Relaxed crystal structures

La2SCl2 (R-3m), relaxed in r2SCAN+rVV10:
{"group": "R-3m", "cell": {"a": 4.139, "c": 28.107}, "sites": [["La", "6c", 0, 0, 0.3899], ["S", "3a", 0, 0, 0], ["Cl", "6c", 0, 0, 0.216]]}

Zr2CCl2 (P-3m1), relaxed in r2SCAN+rVV10:
{"group": "P-3m1", "cell": {"a": 3.427, "c": 8.999}, "sites": [["Zr", "2d", "1/3", "2/3", 0.1327], ["C", "1a", 0, 0, 0], ["Cl", "2d", "2/3", "1/3", 0.3309]]}

Zr2CCl2 (P-3m1), no spin, relaxed in r2SCAN+rVV10:
{"group": "P-3m1", "cell": {"a": 3.427, "c": 8.996}, "sites": [["Zr", "2d", "1/3", "2/3", 0.1329], ["C", "1a", 0, 0, 0], ["Cl", "2d", "1/3", "2/3", 0.6691]]}

W2CCl2 (R-3m), relaxed in r2SCAN+rVV10:
{"group": "R-3m", "cell": {"a": 3.374, "c": 25.317}, "sites": [["W", "6c", 0, 0, 0.3692], ["C", "3a", 0, 0, 0], ["Cl", "6c", 0, 0, 0.2271]]}

Hf2SCl2 (R-3m), relaxed in r2SCAN+rVV10:
{"group": "R-3m", "cell": {"a": 3.344, "c": 30.002}, "sites": [["Hf", "6c", 0, 0, 0.3918], ["S", "3a", 0, 0, 0], ["Cl", "6c", 0, 0, 0.1158]]}

Lu2OsCl2 (R-3m), relaxed in r2SCAN+rVV10:
{"group": "R-3m", "cell": {"a": 3.473, "c": 31.536}, "sites": [["Lu", "6c", 0, 0, 0.3954], ["Os", "3a", 0, 0, 0], ["Cl", "6c", 0, 0, 0.2148]]}

Lu2OsCl2 (R-3m), no spin, relaxed in r2SCAN+rVV10:
{"group": "R-3m", "cell": {"a": 3.472, "c": 31.554}, "sites": [["Lu", "6c", 0, 0, 0.3952], ["Os", "3a", 0, 0, 0], ["Cl", "6c", 0, 0, 0.2148]]}
